Relaxed point defects in Sn2Nb2O7 (C2/m)

Each is one defect in a periodic cell, named by the atoms that it adds and removes. Nearby atoms may have rearranged, and its site needn't be the most stable one. Unless it was free, the lattice is the bulk crystal's, which may come from another functional.

Cr in place of one Sn atom (CrNb16O56Sn15, charge +4, atomic moments summing to 1.8 μB), loosely relaxed in r2SCAN:
88
Lattice="-0.8182 0 10.8365 7.6334 7.2119 5.4698 -7.6334 7.2119 -5.4698" pbc="T T T"
Nb -5.88 7.443 -2.921
O -3.811 10.704 -2.673
O -7.707 7.152 -2.615
O -2.147 5.666 -1.473
O -2.168 8.442 -1.451
O -4.75 7.217 -1.366
Sn -4.251 5.455 -0.093
Sn -3.923 8.871 -0.137
Sn -0.24 5.408 -0.041
Sn -0.061 9.104 0.016
O -0.408 1.111 0.087
O -3.249 7.149 1.046
O 0.706 3.745 1.106
O 0.733 10.78 1.137
O -1.812 4.59 1.379
O -5.895 6.074 1.377
O -1.718 9.344 1.504
O -5.819 8.87 1.766
O -1.817 12.285 1.956
O -2.175 1.886 2.613
O -0.224 7.123 2.582
Nb -2.161 7.253 2.616
Nb 1.873 3.736 2.713
Nb -6.341 7.313 2.681
Nb 1.826 10.665 2.746
Nb 1.729 7.152 2.793
Nb -2.264 10.65 2.765
Nb -2.464 3.776 2.868
O -4.169 10.826 2.863
O 1.339 2.243 3.693
O -2.664 5.769 3.66
O 1.215 5.057 3.828
O -2.681 8.598 3.792
O 1.263 9.233 3.845
O 5.079 8.908 3.853
O 1.354 12.01 3.91
O 5.417 6.061 3.956
O -5.2 7.214 4.255
O -1.308 3.674 4.438
O 2.781 7.171 4.402
O -1.262 10.767 4.386
Sn -0.424 1.978 5.444
Sn 3.752 5.481 5.374
Sn -4.437 8.934 5.353
Sn -0.57 5.369 5.493
Sn -4.624 5.507 5.496
Sn -0.399 9.04 5.484
Sn -0.374 12.525 5.47
Sn 3.517 8.891 5.563
O 0.378 3.701 6.492
O 4.412 7.167 6.477
O -6.449 8.838 6.567
O 0.378 10.755 6.573
O -3.881 7.206 6.682
O -6.374 5.994 6.774
O -2.221 5.048 7.026
O -2.189 11.968 7.014
O -2.025 2.318 7.141
O -2.076 9.151 7.065
O 2.04 5.636 7.181
O 1.788 8.483 7.205
O -4.692 3.702 7.995
Nb 1.524 3.716 8.04
Nb 5.627 7.14 7.995
Nb -2.564 7.085 8.105
Nb -2.675 10.607 8.11
O -0.633 0.089 8.165
O -0.622 7.081 8.177
Nb 1.329 10.705 8.249
O 3.225 10.913 8.22
Nb -2.724 3.63 8.261
Nb 1.324 7.015 8.27
O 0.81 12.226 9.221
O 0.805 4.933 9.268
O 0.891 2.286 9.452
O 4.854 6.622 9.522
O 0.838 9.39 9.487
O -1.644 10.772 9.749
O -1.44 3.527 9.793
O 2.253 7.145 9.938
Cr -0.261 2.359 10.771
Sn -0.751 12.54 10.791
Sn 3.339 5.517 10.997
Sn 3.033 8.851 10.981
O 4.018 7.247 12.129
O 1.489 8.568 12.447
O 1.616 5.784 12.551
Nb 5.05 7.493 13.727

Cr in place of one Sn atom (CrNb16O56Sn15, charge +2, atomic moments summing to 1.8 μB), loosely relaxed in r2SCAN:
88
Lattice="-0.8182 0 10.8365 7.6334 7.2119 5.4698 -7.6334 7.2119 -5.4698" pbc="T T T"
O -5.242 5.909 -3.728
Nb -6.017 7.414 -2.919
O -2.52 8.947 -1.582
O -4.925 7.271 -1.203
Sn -0.329 5.436 -0.158
Sn -4.11 5.516 -0.169
Sn -4.242 8.908 0.001
Sn 0.022 12.526 0.047
Sn -0.033 9.135 0.112
O 0.874 3.877 0.914
O -3.325 7.22 1.133
O 0.816 10.811 1.173
O -1.203 2.159 1.374
O -1.698 4.919 1.541
O -5.606 5.51 1.483
O -6.029 8.295 1.571
O -1.691 9.418 1.64
O -1.777 12.133 1.576
Nb -2.091 3.361 2.541
O -4.057 3.473 2.596
Nb 1.911 3.993 2.576
O -0.267 7.243 2.632
Nb -6.273 6.85 2.687
Nb -2.215 7.343 2.697
Nb 1.667 7.26 2.842
Nb 1.912 10.634 2.766
O 3.86 10.679 2.767
Nb -2.365 10.795 2.776
O -0.171 14.11 2.906
O 1.634 2.256 3.242
O 1.201 5.171 3.818
O -2.886 8.784 3.792
O 1.275 9.205 3.836
O 5.392 5.748 3.95
O -2.56 6.043 3.958
O 1.479 11.891 4.047
O -1.171 3.582 4.214
O -5.192 7.183 4.241
O -1.192 10.814 4.316
O 2.834 7.186 4.386
Sn -4.501 8.938 5.26
Sn -0.715 5.321 5.395
Sn -0.274 12.452 5.413
Sn -0.285 1.845 5.55
Sn 3.582 5.463 5.505
Sn 3.67 8.861 5.457
Sn -0.481 9.069 5.488
Sn -4.466 5.481 5.561
O -7.063 8.32 6.254
O 4.493 7.161 6.485
O 0.452 3.615 6.57
O -3.662 7.262 6.594
O 0.368 10.708 6.573
O -2.263 4.572 6.931
O 1.928 8.583 7.004
O -2.214 9.549 7.02
O -2.073 12.27 7.037
O -1.786 1.858 7.105
O 1.988 5.857 7.245
O -0.64 7.574 7.994
Nb -2.65 3.231 8.133
Nb 5.511 7.005 8.125
Nb -2.577 7.636 8.138
Nb 1.623 10.699 8.069
O 3.29 3.605 8.198
Nb 1.359 3.944 8.207
Nb -2.692 10.948 8.225
Nb 1.287 7.315 8.256
O -0.552 14.202 8.392
O 5.05 8.563 8.985
O 0.459 5.385 9.18
O 1.069 12.073 9.245
O 4.843 5.716 9.286
O 1.108 9.362 9.342
O 0.75 2.634 9.401
O -2.676 6.196 9.359
O -1.726 3.608 9.797
O 2.43 7.205 9.828
O -1.502 10.818 9.768
Cr -0.555 2.361 10.875
Sn 3.193 5.502 10.901
Sn 3.089 8.893 10.935
O 4.019 7.14 11.986
O 1.475 5.947 12.45
O 1.476 8.615 12.436
O 3.015 3.895 13.475
Nb 5.149 7.077 13.562
O 4.508 8.51 14.634

Cr in place of one Sn atom (CrNb16O56Sn15, atomic moments summing to 3.4 μB), loosely relaxed in r2SCAN:
88
Lattice="-0.8182 0 10.8365 7.6334 7.2119 5.4698 -7.6334 7.2119 -5.4698" pbc="T T T"
O -5.212 5.745 -3.711
Nb -5.957 7.252 -2.823
O -2.451 8.93 -1.591
O -4.798 7.261 -1.19
Sn -0.164 5.347 -0.055
Sn -3.929 5.541 -0.084
Sn -4.161 8.962 -0.057
O 0.934 3.782 1.087
O -3.224 7.255 1.116
O 0.81 10.888 1.131
O -1.256 1.916 1.486
O -1.785 4.689 1.493
O -5.6 5.666 1.578
O -1.782 12.211 1.575
O -5.904 8.493 1.659
O -1.719 9.506 1.692
O 2.375 5.939 1.75
Nb -2.146 3.234 2.556
O -0.253 7.314 2.619
Nb 1.867 3.892 2.705
Nb -6.27 7.003 2.72
Nb -2.194 7.485 2.728
Nb 1.919 10.828 2.738
Nb 1.685 7.337 2.776
O 3.852 10.706 2.836
Nb -2.371 10.883 2.793
O -0.179 14.133 2.926
O 1.536 2.215 3.522
O 5.316 5.775 3.843
O 1.311 9.38 3.806
O 1.11 5.147 3.883
O -2.56 6.118 3.896
O -2.888 8.863 3.861
O 1.402 12.086 3.996
O -1.231 3.533 4.234
O -5.181 7.199 4.295
O -1.189 10.887 4.342
O 2.757 7.248 4.394
Sn -0.341 1.838 5.437
Sn -0.589 5.295 5.386
Sn 3.546 5.487 5.418
Sn -4.542 8.946 5.367
Sn 3.674 8.893 5.397
Sn -0.3 12.546 5.429
Sn -4.336 5.486 5.509
Sn -0.44 9.153 5.459
O 0.398 3.569 6.474
O 4.425 7.165 6.454
O -6.812 8.291 6.471
O -3.676 7.268 6.593
O 0.396 10.803 6.569
O -2.286 4.613 6.994
O 1.904 5.894 6.972
O -2.13 9.526 7.035
O -2.136 12.268 6.967
O -1.847 1.878 7.077
O 1.903 8.664 7.084
Nb 5.524 7.05 8.044
Nb 1.314 7.212 8.118
O -0.63 7.391 8.066
O 3.518 10.703 8.145
Nb 1.586 10.788 8.12
Nb -2.647 3.24 8.162
Nb 1.339 3.576 8.169
O 3.288 3.642 8.186
Nb -2.573 7.547 8.163
Nb -2.709 10.934 8.181
O -0.576 14.209 8.247
O 4.91 8.505 9.039
O 0.702 5.057 9.098
O 4.837 5.774 9.251
O -2.915 6.159 9.319
O 0.998 12.188 9.28
O 0.731 2.299 9.396
O 1.046 9.503 9.401
O -1.521 10.909 9.724
O -1.694 3.503 9.81
O 2.345 7.184 9.768
Sn 3.109 8.905 10.817
Sn -0.734 12.59 10.806
Cr -0.582 2.131 10.904
Sn 3.176 5.483 10.861
Sn -0.76 9.19 10.869
O 4.01 7.17 11.883
O 1.462 8.655 12.378
O 3 3.754 13.469
Nb 5.118 7.099 13.471
O 4.386 8.481 14.559

Cr in place of one Sn atom (CrNb16O56Sn15, charge +1, atomic moments summing to 2.7 μB), relaxed in r2SCAN:
88
Lattice="-0.8182 0 10.8365 7.6334 7.2119 5.4698 -7.6334 7.2119 -5.4698" pbc="T T T"
O -5.23 5.909 -3.708
Nb -6.004 7.411 -2.908
O -2.52 8.967 -1.597
O -4.917 7.264 -1.193
Sn -4.07 5.509 -0.173
Sn -0.294 5.547 -0.119
Sn -4.225 8.906 -0.004
Sn 0.021 12.546 0.043
Sn -0.032 9.164 0.09
O 0.927 3.848 0.957
O -3.328 7.21 1.138
O 0.818 10.849 1.18
O -1.184 2.147 1.378
O -5.605 5.502 1.491
O -6.053 8.287 1.56
O -1.72 9.415 1.626
O -1.778 12.131 1.558
O -1.786 4.91 1.681
Nb -2.1 3.322 2.567
Nb 1.908 3.976 2.606
Nb -6.279 6.841 2.684
Nb -2.217 7.323 2.709
O -0.275 7.27 2.659
Nb 1.922 10.646 2.762
O 3.866 10.692 2.779
Nb -2.359 10.787 2.771
Nb 1.665 7.264 2.854
O -0.163 14.105 2.895
O 1.63 2.257 3.315
O 1.161 5.198 3.8
O -2.872 8.784 3.792
O 1.287 9.217 3.84
O 5.368 5.764 3.926
O -2.57 6.077 4.024
O 1.482 11.894 4.052
O -5.195 7.185 4.229
O -1.191 3.563 4.25
O -1.173 10.811 4.305
O 2.824 7.189 4.401
Sn -4.502 8.95 5.246
Sn -0.702 5.311 5.403
Sn -0.257 12.449 5.406
Sn 3.582 5.461 5.498
Sn 3.662 8.863 5.464
Sn -0.482 9.066 5.484
Sn -0.29 1.825 5.557
Sn -4.439 5.489 5.557
O -7.019 8.343 6.28
O 0.468 3.601 6.532
O 4.503 7.156 6.473
O -3.675 7.291 6.547
O 0.366 10.708 6.566
O -2.259 4.565 6.925
O 1.906 8.568 6.989
O -2.207 9.575 6.995
O -2.081 12.294 7.018
O -1.766 1.863 7.136
O 2.034 5.852 7.206
O -0.653 7.551 8.029
Nb 5.519 6.984 8.114
Nb -2.602 7.629 8.121
O 3.553 10.642 8.094
Nb 1.617 10.693 8.07
Nb -2.637 3.246 8.159
O 3.307 3.587 8.186
Nb 1.371 3.912 8.179
Nb 1.285 7.281 8.241
Nb -2.693 10.96 8.202
O -0.558 14.192 8.406
O 5.038 8.518 8.999
O 0.511 5.349 9.097
O -2.854 6.185 9.239
O 1.062 12.071 9.247
O 4.848 5.696 9.275
O 1.113 9.349 9.333
O 0.749 2.611 9.387
O -1.502 10.865 9.744
O -1.719 3.623 9.805
O 2.416 7.197 9.825
Cr -0.543 2.373 10.879
Sn 3.185 5.5 10.914
Sn 3.073 8.899 10.926
O 4.028 7.159 11.964
O 1.482 8.629 12.446
O 1.525 5.963 12.488
O 3.014 3.875 13.441
Nb 5.147 7.093 13.549
O 4.488 8.515 14.628

Cr in place of one Sn atom (CrNb16O56Sn15, charge +3, atomic moments summing to 0.9 μB), loosely relaxed in r2SCAN:
88
Lattice="-0.8182 0 10.8365 7.6334 7.2119 5.4698 -7.6334 7.2119 -5.4698" pbc="T T T"
O -5.473 5.884 -3.902
Nb -5.914 7.398 -2.862
O -3.813 10.692 -2.668
O -7.754 7.129 -2.621
O -2.205 5.665 -1.47
O -2.27 8.46 -1.516
O -4.782 7.226 -1.28
Sn -4.152 5.465 -0.078
Sn -3.925 8.881 -0.101
O -0.45 1.054 0.033
Sn -0.155 5.363 -0.027
Sn -0.128 12.598 -0.013
O -3.206 7.145 1.049
O 0.76 3.657 1.089
O 0.661 10.854 1.177
O -1.764 4.567 1.368
O -1.688 9.329 1.545
O -5.873 5.941 1.599
O -5.772 8.774 1.747
O -1.915 12.286 2.02
O -2.219 1.896 2.559
O -0.144 7.174 2.589
Nb -2.092 7.29 2.613
Nb 1.881 3.698 2.735
O -4.364 3.845 2.7
Nb 1.796 7.282 2.693
Nb 1.83 10.828 2.725
Nb -6.382 7.313 2.779
Nb -2.25 10.604 2.81
Nb -2.442 3.787 2.858
O -4.158 10.687 2.927
O 1.337 2.17 3.648
O -2.55 5.79 3.652
O -2.674 8.582 3.815
O 5.009 8.978 3.845
O 1.422 9.329 3.789
O 1.246 4.954 3.893
O 5.518 6.136 3.972
O 1.314 12.09 3.972
O -5.164 7.242 4.307
O 2.806 7.179 4.333
O -1.307 3.637 4.447
O -1.226 10.765 4.406
Sn 3.752 5.48 5.323
Sn -4.413 8.935 5.382
Sn -0.399 12.499 5.449
Sn -0.506 1.914 5.473
Sn -0.52 5.319 5.48
Sn 3.434 8.899 5.547
Sn -4.622 5.522 5.563
Sn -0.296 8.984 5.575
O 0.361 3.592 6.49
O 4.377 7.165 6.456
O -6.472 8.676 6.538
O 0.387 10.78 6.647
O -3.852 7.202 6.676
O -2.272 11.904 6.947
O -2.222 5.043 7.033
O 1.653 8.202 7.045
O -2.072 2.329 7.123
O 2.135 5.434 7.137
O -1.986 9.096 7.107
O -0.669 0.197 8.045
Nb 1.566 3.595 7.998
O -4.685 3.787 7.975
Nb 5.574 7.147 7.982
Nb -2.563 7.086 8.131
Nb -2.674 10.559 8.095
Nb 1.307 6.816 8.207
O -0.628 7.003 8.246
Nb -2.734 3.655 8.274
Nb 1.362 11.156 8.259
O 0.843 4.836 9.216
O 0.64 12.569 9.325
O 0.872 2.192 9.414
O 4.771 6.732 9.527
O 1.111 9.821 9.511
O -1.644 10.836 9.708
O -1.423 3.494 9.783
O 2.157 7.192 9.876
Cr -0.266 2.291 10.758
Sn 3.016 8.921 10.78
Sn -0.732 9.131 10.808
Sn 3.331 5.557 11
O 3.966 7.267 12.144
O 1.522 8.658 12.322
O 1.578 5.802 12.547
Nb 5.022 7.581 13.698

Cr in place of one Sn atom (CrNb16O56Sn15, charge -2), loosely relaxed in r2SCAN:
88
Lattice="-0.8182 0 10.8365 7.6334 7.2119 5.4698 -7.6334 7.2119 -5.4698" pbc="T T T"
O -5.251 5.931 -3.737
O -3.846 3.747 -2.726
O -3.773 10.785 -2.63
Nb -5.874 7.337 -2.531
O -2.258 8.855 -1.537
O -4.574 7.259 -1.044
Sn -3.856 5.557 0.031
Sn -4.131 9.018 0.062
Sn -0.027 9.222 0.16
O 0.826 3.466 0.955
O 0.886 10.942 1.125
O -3.208 7.223 1.245
Cr 0.379 1.717 1.494
O -5.743 5.774 1.519
O -5.841 8.448 1.503
O -1.678 12.462 1.48
O -1.77 4.95 1.576
O -1.484 2.252 1.667
O -1.607 9.713 1.689
O -0.243 0.279 2.608
Nb 1.853 3.52 2.621
O -4.233 3.703 2.555
Nb 1.683 6.864 2.647
O -0.229 7.172 2.644
Nb -2.299 11.11 2.647
O -4.222 10.744 2.678
Nb 1.887 11.249 2.741
Nb -2.288 3.559 2.783
Nb -2.141 6.956 2.805
Nb -6.306 7.066 2.821
O 1.133 4.94 3.685
O -2.608 5.5 3.94
O 1.454 9.877 3.925
O 1.121 12.631 3.85
O 5.307 5.971 3.956
O -2.487 8.335 3.969
O 1.714 2.126 4.052
O -5.003 7.07 4.256
O 2.601 7.234 4.306
O -1.312 10.963 4.307
O -1.123 3.412 4.359
Sn 3.428 9.074 5.156
Sn -0.497 9.202 5.305
Sn -0.228 1.743 5.422
Sn 3.602 5.61 5.394
Sn -4.457 8.837 5.403
Sn -0.533 5.145 5.529
Sn -0.468 12.648 5.475
Sn -4.371 5.381 5.595
O 4.339 7.374 6.41
O 0.464 3.478 6.53
O 0.247 10.928 6.529
O -3.565 7.167 6.578
O -2.295 4.522 6.805
O -6.104 8.632 6.864
O 1.881 8.885 6.923
O 1.867 6.087 7.032
O -2.12 9.479 7.002
O -2.29 12.276 7.049
O -1.783 1.781 7.093
Nb 5.393 7.393 7.998
Nb 1.489 10.898 8.031
Nb -2.735 3.18 8.056
O -0.586 7.303 8.083
Nb 1.338 7.476 8.067
Nb 1.465 3.216 8.181
Nb -2.524 7.454 8.185
Nb -2.703 10.822 8.211
O -0.616 14.164 8.239
O 4.849 5.959 9.1
O 4.647 8.725 9.102
O 0.883 4.606 9.216
O 0.957 1.803 9.292
O -2.911 6.082 9.322
O 1.061 9.523 9.281
O 0.956 12.268 9.262
O -1.818 3.545 9.6
O 2.262 7.172 9.755
O -1.549 10.964 9.782
Sn -0.853 5.081 10.68
Sn 3.171 5.412 10.717
Sn -0.773 12.706 10.777
Sn 2.986 8.845 10.901
O 3.979 7.109 11.775
O 1.65 5.505 12.431
O 1.319 8.267 12.357
Nb 5.079 7.109 13.378
O 4.068 8.551 14.208
